Relaxed surfaces of TaMnMg4N6 (Fdd2)

Miller indices refer to the conventional cell with roughly a = 6.1 Å, b = 8.6 Å, c = 18.2 Å. A slab's termination, or an adsorbate's site, needn't be the most stable one. Unless it was free, the lattice is the bulk crystal's, which may come from another functional.

A (010) slab with Cl added as an adsorbate (1 Cl, 16 Mg, 4 Mn, 24 N and 4 Ta atoms, net moment 7 μB), relaxed in r2SCAN with the first 24 atoms held:
49
Lattice="6.0943 0 0 -3.0471 9.0907 0 0 0 21.5827" pbc="T T F"
N 0.088 7.499 6.177
N 2.874 1.708 6.259
Mg 4.573 3.1 6.264
N 0.153 4.515 6.28
N 2.907 4.488 6.267
Mg -1.493 6.059 6.307
Mg -1.511 9.055 6.286
Mg 1.506 9.083 6.253
N 0.073 1.645 6.391
N 3.037 7.498 6.378
Ta 1.501 6.086 6.452
Mn 1.602 3.002 6.577
Ta -0.105 1.463 8.443
N 1.508 3 8.373
N 1.579 6.133 8.392
Mg -0.016 7.64 8.426
Mn 3.116 7.568 8.436
N 1.603 9.082 8.422
Mg 3.025 1.496 8.507
Mg -0.042 4.549 8.473
Mg 3.091 4.5 8.478
N -1.575 6.158 8.531
N -1.63 9.07 8.476
N 4.598 2.971 8.591
Mg 1.538 6.015 10.512
N 3.088 7.522 10.498
N -0.091 1.616 10.557
N -0.102 4.542 10.592
Ta -1.583 6.005 10.619
Mg 1.526 9.055 10.589
Mg 1.492 0.035 10.651
Mn 4.567 2.98 10.691
Mg 1.502 3.083 10.67
N 3.131 4.543 10.656
N 0.011 7.517 10.723
N 3.103 1.575 10.786
Mn 0.284 7.406 12.522
N 4.509 3.006 12.619
N -1.379 6.242 12.71
N 1.435 6.176 12.748
N 1.429 0.162 12.802
Mg -0.105 1.593 12.829
Mg -0.028 4.508 12.764
Mg 3.042 4.552 12.813
Mg 3.135 7.657 12.787
N 1.208 8.858 12.786
Ta 2.794 1.553 12.885
N 1.536 3.049 12.899
Cl 3.588 1.543 15.189

A (010) slab with Cl added as an adsorbate (1 Cl, 16 Mg, 4 Mn, 24 N and 4 Ta atoms, net moment 7 μB), relaxed in r2SCAN with the first 24 atoms held:
49
Lattice="6.0943 0 0 -3.0471 9.0907 0 0 0 21.5827" pbc="T T F"
N 0.088 7.499 6.177
N 2.874 1.708 6.259
Mg 4.573 3.1 6.264
N 0.153 4.515 6.28
N 2.907 4.488 6.267
Mg -1.493 6.059 6.307
Mg -1.511 9.055 6.286
Mg 1.506 9.083 6.253
N 0.073 1.645 6.391
N 3.037 7.498 6.378
Ta 1.501 6.086 6.452
Mn 1.602 3.002 6.577
Ta -0.105 1.463 8.443
N 1.508 3 8.373
N 1.579 6.133 8.392
Mg -0.016 7.64 8.426
Mn 3.116 7.568 8.436
N 1.603 9.082 8.422
Mg 3.025 1.496 8.507
Mg -0.042 4.549 8.473
Mg 3.091 4.5 8.478
N -1.575 6.158 8.531
N -1.63 9.07 8.476
N 4.598 2.971 8.591
Mg 1.491 6.042 10.545
N 3.068 7.506 10.454
N -0.048 1.609 10.554
Mn 4.633 3.022 10.642
N -0.105 4.521 10.615
Mg 1.597 9.042 10.6
Mg -1.58 9.081 10.613
N 3.111 1.591 10.697
Mg 1.512 3.099 10.672
N 3.118 4.532 10.69
Ta -1.656 6 10.688
N -0.004 7.591 10.679
Mn 0.116 7.628 12.455
Ta 3.026 1.561 12.633
N -1.438 6.216 12.645
N 4.565 2.912 12.742
Mg 0.033 1.482 12.768
Mg -0.017 4.406 12.829
N 1.054 6.245 12.755
N -1.347 9.022 12.811
N 1.394 8.978 12.815
N 1.61 2.924 12.905
Mg 3.089 4.482 13.05
Mg 3.137 7.622 13.17
Cl 2.786 5.948 15.014

A (010) slab (16 Mg, 4 Mn, 24 N and 4 Ta atoms, net moment 8 μB), relaxed in r2SCAN with the first 24 atoms held:
48
Lattice="6.0943 0 0 -3.0471 9.0907 0 0 0 21.5827" pbc="T T F"
N 0.088 7.499 6.177
N 2.874 1.708 6.259
Mg 4.573 3.1 6.264
N 0.153 4.515 6.28
N 2.907 4.488 6.267
Mg -1.493 6.059 6.307
Mg -1.511 9.055 6.286
Mg 1.506 9.083 6.253
N 0.073 1.645 6.391
N 3.037 7.498 6.378
Ta 1.501 6.086 6.452
Mn 1.602 3.002 6.577
Ta -0.105 1.463 8.443
N 1.508 3 8.373
N 1.579 6.133 8.392
Mg -0.016 7.64 8.426
Mn 3.116 7.568 8.436
N 1.603 9.082 8.422
Mg 3.025 1.496 8.507
Mg -0.042 4.549 8.473
Mg 3.091 4.5 8.478
N -1.575 6.158 8.531
N -1.63 9.07 8.476
N 4.598 2.971 8.591
N 3.074 7.516 10.491
Mg 1.481 0.003 10.61
N -0.051 1.613 10.552
Mn 4.639 3.023 10.646
N -0.106 4.525 10.606
Ta -1.628 6.006 10.64
Mg 1.501 6.041 10.575
Mg 1.569 9.044 10.603
N 3.103 1.587 10.691
Mg 1.507 3.095 10.657
N 3.127 4.536 10.661
N -0.016 7.545 10.71
Mn 0.078 7.546 12.506
Ta 3.026 1.541 12.63
N 4.561 2.953 12.706
N -1.45 6.19 12.692
Mg 0.031 1.513 12.775
Mg 0.013 4.51 12.798
Mg 3.03 4.538 12.832
N 1.352 6.253 12.825
Mg 3.049 7.644 12.821
N 1.384 9.032 12.816
N -1.37 9.06 12.803
N 1.612 2.953 12.904
